Relaxed surfaces of CuAl (Pmma)

Miller indices refer to the conventional cell with roughly a = 4.2 Å, b = 2.8 Å, c = 4.5 Å. A slab's termination, or an adsorbate's site, needn't be the most stable one. Unless it was free, the lattice is the bulk crystal's, which may come from another functional.

A (100) slab (8 Al and 8 Cu atoms), relaxed in r2SCAN:
16
Lattice="2.7175 0 0 0 4.4559 0 0 0 29.1594" pbc="T T F"
Al 1.359 3.1 7.016
Cu 0 0.835 7.109
Al 1.359 1.357 9.204
Cu 0 3.628 9.28
Cu 0 0.833 11.381
Al 1.359 3.11 11.384
Al 1.359 1.35 13.504
Cu 0 3.631 13.528
Cu 0 0.825 15.631
Al 1.359 3.106 15.655
Al 1.359 1.346 17.776
Cu 0 3.623 17.778
Cu 0 0.828 19.879
Al 1.359 3.099 19.955
Al 1.359 1.356 22.143
Cu 0 3.62 22.05

A (001) slab (8 Al and 8 Cu atoms), relaxed in r2SCAN:
16
Lattice="2.7175 0 0 0 4.2913 0 0 0 30.3247" pbc="T T F"
Cu 0 3.218 7.271
Al 1.359 1.073 7.446
Al 1.359 3.218 9.425
Cu 0 1.073 9.832
Cu 0 3.218 11.598
Al 1.359 1.073 12.018
Al 1.359 3.218 13.837
Cu 0 1.073 14.311
Cu 0 3.218 16.013
Al 1.359 1.073 16.488
Al 1.359 3.218 18.306
Cu 0 1.073 18.726
Cu 0 3.218 20.493
Al 1.359 1.073 20.899
Al 1.359 3.218 22.879
Cu 0 1.073 23.054

A (011) slab (14 Al and 14 Cu atoms), relaxed in r2SCAN:
28
Lattice="4.2913 0 0 0 5.2192 0 0 0 28.9691" pbc="T T F"
Al 3.218 3.216 7.005
Cu 3.218 0.628 7.235
Al 1.073 4.708 7.763
Cu 1.073 2.045 7.853
Al 3.218 1.841 9.377
Cu 3.218 4.47 9.479
Cu 1.073 0.654 10.197
Al 1.073 3.314 10.213
Al 3.218 0.442 11.703
Cu 3.218 3.086 11.748
Cu 1.073 4.488 12.548
Al 1.073 1.923 12.593
Al 3.218 4.255 14.026
Cu 3.218 1.692 14.06
Al 1.073 0.523 14.943
Cu 1.073 3.086 14.909
Cu 3.218 0.291 16.421
Al 3.218 2.856 16.376
Cu 1.073 1.692 17.221
Al 1.073 4.336 17.266
Al 3.218 1.465 18.756
Cu 3.218 4.125 18.772
Cu 1.073 0.308 19.49
Al 1.073 2.938 19.592
Cu 3.218 2.734 21.116
Al 3.218 0.071 21.206
Cu 1.073 4.15 21.734
Al 1.073 1.563 21.964

A (111) slab (14 Al and 14 Cu atoms), relaxed in r2SCAN:
28
Lattice="5.0794 0 0 1.4539 5.0126 0 0 0 26.6553" pbc="T T F"
Al 3.196 0.112 6.992
Cu 3.933 2.58 7.116
Al 1.368 3.017 7.131
Cu 0.578 0.551 7.348
Cu 2.414 1.503 9.057
Al 3.122 4.057 9.064
Al 4.961 1.97 9.317
Cu 5.645 4.508 9.399
Cu 0.941 0.452 11.131
Al 1.656 3.006 11.154
Al 3.471 0.932 11.372
Cu 4.188 3.481 11.416
Al 5.252 1.965 13.22
Cu 5.991 4.425 13.198
Al 3.453 4.905 13.435
Cu 2.714 2.446 13.457
Cu 4.517 3.39 15.24
Al 3.78 0.926 15.283
Cu 1.231 1.406 15.524
Al 1.97 3.864 15.501
Cu 3.06 2.362 17.256
Al 3.744 4.901 17.338
Cu 4.836 0.355 17.598
Al 5.583 2.814 17.591
Cu 1.594 1.307 19.308
Al 2.257 3.854 19.524
Cu 4.772 4.291 19.54
Al 4.055 1.746 19.664
